Relaxed structures from a DFT study of Al(CH3)I adsorbed on Al-terminated Al3Ta(110)

They can include metastable forms and reference structures, such as a clean host or a free molecule. Learned potentials proposed many of the starting structures, and made any amorphous part.

A slab (Al67CH3ITa18), relaxed in rev-vdW-DF2 with the first 48 atoms held:
90
Lattice="10.8783 0 0 -2.7196 12.8247 0 0 0 25" pbc="T T F"
Al 1.36 2.138 6
Al 4.079 2.138 6
Al 6.799 2.138 6
Al 9.518 2.138 6
Al -1.36 6.412 6
Al 1.36 6.412 6
Al 4.079 6.412 6
Al 6.799 6.412 6
Al -1.36 10.687 6
Al 1.36 10.687 6
Al 4.079 10.687 6
Al 6.799 10.687 6
Al 0 0 7.36
Ta 2.72 0 7.36
Al 5.439 0 7.36
Ta 8.159 0 7.36
Ta 0 4.275 7.36
Al 2.72 4.275 7.36
Ta 5.439 4.275 7.36
Al 8.159 4.275 7.36
Al 0 8.55 7.36
Ta 2.72 8.55 7.36
Al 5.439 8.55 7.36
Ta 8.159 8.55 7.36
Al 1.36 2.138 8.72
Al 4.079 2.138 8.72
Al 6.799 2.138 8.72
Al 9.518 2.138 8.72
Al -1.36 6.412 8.72
Al 1.36 6.412 8.72
Al 4.079 6.412 8.72
Al 6.799 6.412 8.72
Al -1.36 10.687 8.72
Al 1.36 10.687 8.72
Al 4.079 10.687 8.72
Al 6.799 10.687 8.72
Ta 0 0 10.079
Al 2.72 0 10.079
Ta 5.439 0 10.079
Al 8.159 0 10.079
Al 0 4.275 10.079
Ta 2.72 4.275 10.079
Al 5.439 4.275 10.079
Ta 8.159 4.275 10.079
Ta 0 8.55 10.079
Al 2.72 8.55 10.079
Ta 5.439 8.55 10.079
Al 8.159 8.55 10.079
Al 1.359 2.135 11.421
Al 4.076 2.135 11.398
Al 6.794 2.136 11.412
Al 9.522 2.143 11.406
Al -1.36 6.415 11.393
Al 1.357 6.41 11.419
Al 4.077 6.412 11.418
Al 6.796 6.414 11.411
Al -1.362 10.691 11.414
Al 1.363 10.688 11.413
Al 4.079 10.683 11.411
Al 6.797 10.684 11.412
Ta 2.729 0.011 12.779
Ta -0.012 4.268 12.82
Ta 5.434 4.273 12.783
Ta 2.718 8.553 12.79
Ta 8.151 8.556 12.782
Ta 5.436 12.813 12.782
Al 0.01 0.001 13.023
Al 2.718 4.253 12.988
Al 8.138 4.28 12.974
Al 5.434 8.55 13.008
Al 0.001 8.57 13.013
Al 2.725 12.814 12.999
Al 4.106 2.122 14.023
Al 9.472 2.075 14.022
Al 6.779 6.417 14.047
Al 9.486 6.47 14.007
Al 1.4 2.1 14.136
Al 6.791 2.136 14.058
Al 1.377 6.44 14.06
Al 4.075 6.405 14.063
Al -1.358 10.698 14.058
Al 1.352 10.699 14.053
Al 4.075 10.684 14.051
Al 6.801 10.688 14.053
Al -0.267 4.213 15.505
H 8.426 4.991 16.684
I 1.645 2.767 16.878
C 9.434 4.696 17.019
H -1.02 5.534 17.595
H 9.333 3.84 17.703

A slab (Al67CH3ITa18), relaxed in rev-vdW-DF2 with the first 48 atoms held:
90
Lattice="10.8783 0 0 -2.7196 12.8247 0 0 0 25" pbc="T T F"
Al 1.36 2.138 6
Al 4.079 2.138 6
Al 6.799 2.138 6
Al 9.518 2.138 6
Al -1.36 6.412 6
Al 1.36 6.412 6
Al 4.079 6.412 6
Al 6.799 6.412 6
Al -1.36 10.687 6
Al 1.36 10.687 6
Al 4.079 10.687 6
Al 6.799 10.687 6
Al 0 0 7.36
Ta 2.72 0 7.36
Al 5.439 0 7.36
Ta 8.159 0 7.36
Ta 0 4.275 7.36
Al 2.72 4.275 7.36
Ta 5.439 4.275 7.36
Al 8.159 4.275 7.36
Al 0 8.55 7.36
Ta 2.72 8.55 7.36
Al 5.439 8.55 7.36
Ta 8.159 8.55 7.36
Al 1.36 2.138 8.72
Al 4.079 2.138 8.72
Al 6.799 2.138 8.72
Al 9.518 2.138 8.72
Al -1.36 6.412 8.72
Al 1.36 6.412 8.72
Al 4.079 6.412 8.72
Al 6.799 6.412 8.72
Al -1.36 10.687 8.72
Al 1.36 10.687 8.72
Al 4.079 10.687 8.72
Al 6.799 10.687 8.72
Ta 0 0 10.079
Al 2.72 0 10.079
Ta 5.439 0 10.079
Al 8.159 0 10.079
Al 0 4.275 10.079
Ta 2.72 4.275 10.079
Al 5.439 4.275 10.079
Ta 8.159 4.275 10.079
Ta 0 8.55 10.079
Al 2.72 8.55 10.079
Ta 5.439 8.55 10.079
Al 8.159 8.55 10.079
Al 1.357 2.143 11.406
Al 4.082 2.136 11.413
Al 6.802 2.135 11.398
Al 9.52 2.135 11.421
Al -1.358 6.409 11.421
Al 1.358 6.414 11.393
Al 4.083 6.415 11.41
Al 6.802 6.413 11.418
Al -1.361 10.686 11.416
Al 1.362 10.687 11.41
Al 4.08 10.687 11.411
Al 6.8 10.687 11.414
Ta 8.149 0.007 12.78
Ta 0.011 4.265 12.819
Ta 5.445 4.274 12.783
Ta 2.727 8.557 12.783
Ta 8.16 8.552 12.789
Ta 0.003 12.818 12.78
Al 10.87 0.001 13.022
Al 2.741 4.28 12.974
Al 8.16 4.253 12.987
Al -0.002 8.565 13.011
Al 5.446 8.555 13.012
Al 2.713 12.814 12.999
Al 1.405 2.079 14.024
Al 6.773 2.121 14.023
Al 4.099 6.418 14.047
Al 1.394 6.471 14.008
Al 4.087 10.698 14.049
Al 4.088 2.137 14.059
Al 9.476 2.097 14.134
Al 6.802 6.404 14.062
Al 9.502 6.439 14.063
Al -1.361 10.688 14.056
Al 1.363 10.685 14.053
Al 6.796 10.698 14.057
Al 0.254 4.22 15.506
H 2.419 5.037 16.699
I 9.23 2.755 16.876
C 1.415 4.722 17.026
H 0.97 5.551 17.601
H 1.528 3.867 17.711

A slab (Al67CH3ITa18), relaxed in rev-vdW-DF2 with the first 48 atoms held:
90
Lattice="10.8783 0 0 -2.7196 12.8247 0 0 0 25" pbc="T T F"
Al 1.36 2.138 6
Al 4.079 2.138 6
Al 6.799 2.138 6
Al 9.518 2.138 6
Al -1.36 6.412 6
Al 1.36 6.412 6
Al 4.079 6.412 6
Al 6.799 6.412 6
Al -1.36 10.687 6
Al 1.36 10.687 6
Al 4.079 10.687 6
Al 6.799 10.687 6
Al 0 0 7.36
Ta 2.72 0 7.36
Al 5.439 0 7.36
Ta 8.159 0 7.36
Ta 0 4.275 7.36
Al 2.72 4.275 7.36
Ta 5.439 4.275 7.36
Al 8.159 4.275 7.36
Al 0 8.55 7.36
Ta 2.72 8.55 7.36
Al 5.439 8.55 7.36
Ta 8.159 8.55 7.36
Al 1.36 2.138 8.72
Al 4.079 2.138 8.72
Al 6.799 2.138 8.72
Al 9.518 2.138 8.72
Al -1.36 6.412 8.72
Al 1.36 6.412 8.72
Al 4.079 6.412 8.72
Al 6.799 6.412 8.72
Al -1.36 10.687 8.72
Al 1.36 10.687 8.72
Al 4.079 10.687 8.72
Al 6.799 10.687 8.72
Ta 0 0 10.079
Al 2.72 0 10.079
Ta 5.439 0 10.079
Al 8.159 0 10.079
Al 0 4.275 10.079
Ta 2.72 4.275 10.079
Al 5.439 4.275 10.079
Ta 8.159 4.275 10.079
Ta 0 8.55 10.079
Al 2.72 8.55 10.079
Ta 5.439 8.55 10.079
Al 8.159 8.55 10.079
Al 1.357 2.135 11.412
Al 4.077 2.141 11.414
Al 6.802 2.139 11.413
Al 9.518 2.133 11.411
Al 1.364 6.418 11.405
Al 4.079 6.41 11.421
Al 6.795 6.41 11.398
Al 9.514 6.411 11.412
Al -1.363 10.689 11.411
Al 1.36 10.69 11.392
Al 4.077 10.684 11.42
Al 6.797 10.687 11.418
Ta 2.712 0.006 12.782
Ta 8.158 0.003 12.789
Ta -0.003 4.263 12.783
Ta 5.449 4.286 12.778
Ta 2.708 8.542 12.821
Ta 8.154 8.548 12.783
Al 5.44 0.021 13.013
Al 10.873 0 13.008
Al 2.73 4.276 13.022
Al 8.164 4.264 12.998
Al 5.438 8.528 12.988
Al -0.021 8.556 12.975
Al 1.313 6.35 14.022
Al 6.826 6.397 14.023
Al -1.38 10.692 14.048
Al 1.328 10.747 14.007
Al 1.362 2.138 14.053
Al 4.082 2.149 14.058
Al 6.791 2.149 14.053
Al 9.514 2.134 14.051
Al 4.121 6.373 14.135
Al 9.51 6.411 14.058
Al 4.096 10.716 14.061
Al 6.795 10.68 14.063
Al 2.457 8.491 15.504
H 0.295 9.312 16.704
I 4.358 7.029 16.878
C 1.3 8.994 17.027
H 1.749 9.824 17.597
H 1.19 8.14 17.713

A slab (Al67CH3ITa18), relaxed in rev-vdW-DF2 with the first 48 atoms held:
90
Lattice="10.8783 0 0 -2.7196 12.8247 0 0 0 25" pbc="T T F"
Al 1.36 2.138 6
Al 4.079 2.138 6
Al 6.799 2.138 6
Al 9.518 2.138 6
Al -1.36 6.412 6
Al 1.36 6.412 6
Al 4.079 6.412 6
Al 6.799 6.412 6
Al -1.36 10.687 6
Al 1.36 10.687 6
Al 4.079 10.687 6
Al 6.799 10.687 6
Al 0 0 7.36
Ta 2.72 0 7.36
Al 5.439 0 7.36
Ta 8.159 0 7.36
Ta 0 4.275 7.36
Al 2.72 4.275 7.36
Ta 5.439 4.275 7.36
Al 8.159 4.275 7.36
Al 0 8.55 7.36
Ta 2.72 8.55 7.36
Al 5.439 8.55 7.36
Ta 8.159 8.55 7.36
Al 1.36 2.138 8.72
Al 4.079 2.138 8.72
Al 6.799 2.138 8.72
Al 9.518 2.138 8.72
Al -1.36 6.412 8.72
Al 1.36 6.412 8.72
Al 4.079 6.412 8.72
Al 6.799 6.412 8.72
Al -1.36 10.687 8.72
Al 1.36 10.687 8.72
Al 4.079 10.687 8.72
Al 6.799 10.687 8.72
Ta 0 0 10.079
Al 2.72 0 10.079
Ta 5.439 0 10.079
Al 8.159 0 10.079
Al 0 4.275 10.079
Ta 2.72 4.275 10.079
Al 5.439 4.275 10.079
Ta 8.159 4.275 10.079
Ta 0 8.55 10.079
Al 2.72 8.55 10.079
Ta 5.439 8.55 10.079
Al 8.159 8.55 10.079
Al 1.362 2.137 11.41
Al 4.08 2.138 11.411
Al 6.8 2.137 11.414
Al 9.518 2.136 11.416
Al 1.363 6.411 11.413
Al 4.082 6.41 11.398
Al 6.8 6.41 11.421
Al 9.516 6.418 11.406
Al -1.361 10.689 11.393
Al 1.364 10.69 11.41
Al 4.083 10.688 11.418
Al 6.8 10.684 11.421
Ta 2.727 0.008 12.783
Ta 8.16 0.002 12.789
Ta 0.003 4.269 12.78
Ta 5.43 4.282 12.78
Ta 2.725 8.549 12.783
Ta 8.17 8.54 12.819
Al -0.002 0.015 13.011
Al 5.446 0.005 13.012
Al 2.713 4.265 12.999
Al 8.151 4.276 13.022
Al 5.441 8.528 12.987
Al 0.021 8.555 12.974
Al 4.087 2.149 14.049
Al -1.314 6.354 14.024
Al 4.053 6.396 14.023
Al -1.325 10.745 14.008
Al 1.38 10.693 14.047
Al 1.363 2.135 14.053
Al 6.797 2.148 14.057
Al 9.518 2.139 14.056
Al 1.369 6.412 14.059
Al 6.757 6.373 14.134
Al 4.082 10.68 14.062
Al 6.782 10.714 14.063
Al 8.413 8.495 15.505
H -0.304 9.319 16.702
I 6.508 7.034 16.876
C -1.306 8.996 17.027
H -1.756 9.819 17.606
H -1.188 8.138 17.707

A slab (Al67CH3ITa18), relaxed in rev-vdW-DF2 with the first 48 atoms held:
90
Lattice="10.8783 0 0 -2.7196 12.8247 0 0 0 25" pbc="T T F"
Al 1.36 2.138 6
Al 4.079 2.138 6
Al 6.799 2.138 6
Al 9.518 2.138 6
Al -1.36 6.412 6
Al 1.36 6.412 6
Al 4.079 6.412 6
Al 6.799 6.412 6
Al -1.36 10.687 6
Al 1.36 10.687 6
Al 4.079 10.687 6
Al 6.799 10.687 6
Al 0 0 7.36
Ta 2.72 0 7.36
Al 5.439 0 7.36
Ta 8.159 0 7.36
Ta 0 4.275 7.36
Al 2.72 4.275 7.36
Ta 5.439 4.275 7.36
Al 8.159 4.275 7.36
Al 0 8.55 7.36
Ta 2.72 8.55 7.36
Al 5.439 8.55 7.36
Ta 8.159 8.55 7.36
Al 1.36 2.138 8.72
Al 4.079 2.138 8.72
Al 6.799 2.138 8.72
Al 9.518 2.138 8.72
Al -1.36 6.412 8.72
Al 1.36 6.412 8.72
Al 4.079 6.412 8.72
Al 6.799 6.412 8.72
Al -1.36 10.687 8.72
Al 1.36 10.687 8.72
Al 4.079 10.687 8.72
Al 6.799 10.687 8.72
Ta 0 0 10.079
Al 2.72 0 10.079
Ta 5.439 0 10.079
Al 8.159 0 10.079
Al 0 4.275 10.079
Ta 2.72 4.275 10.079
Al 5.439 4.275 10.079
Ta 8.159 4.275 10.079
Ta 0 8.55 10.079
Al 2.72 8.55 10.079
Ta 5.439 8.55 10.079
Al 8.159 8.55 10.079
Al 1.361 2.134 11.421
Al 4.078 2.139 11.393
Al 6.803 2.14 11.41
Al 9.522 2.138 11.418
Al -1.359 6.412 11.414
Al 1.359 6.411 11.416
Al 4.081 6.412 11.41
Al 6.799 6.412 11.411
Al -1.358 10.685 11.421
Al 1.357 10.693 11.406
Al 4.082 10.686 11.413
Al 6.801 10.685 11.398
Ta 8.165 -0.001 12.783
Ta 0.001 4.277 12.789
Ta 5.446 4.283 12.783
Ta 2.722 8.544 12.78
Ta 8.149 8.557 12.78
Ta 0.011 12.815 12.819
Al 5.46 0.005 12.975
Al 2.717 4.29 13.011
Al 8.166 4.28 13.012
Al 5.432 8.54 12.999
Al -0.008 8.551 13.022
Al 8.16 12.803 12.987
Al 6.819 2.143 14.047
Al 4.114 2.196 14.007
Al 6.807 6.424 14.049
Al 1.405 10.63 14.025
Al 6.772 10.671 14.023
Al 9.521 2.13 14.062
Al 1.343 2.164 14.063
Al -1.362 6.423 14.057
Al 1.359 6.414 14.056
Al 4.083 6.41 14.053
Al -1.403 10.647 14.134
Al 4.088 10.687 14.059
Al 0.248 12.773 15.506
H 5.117 0.795 16.709
I -1.645 11.297 16.876
C 4.113 0.476 17.03
H 3.656 1.309 17.589
H 1.505 12.456 17.727
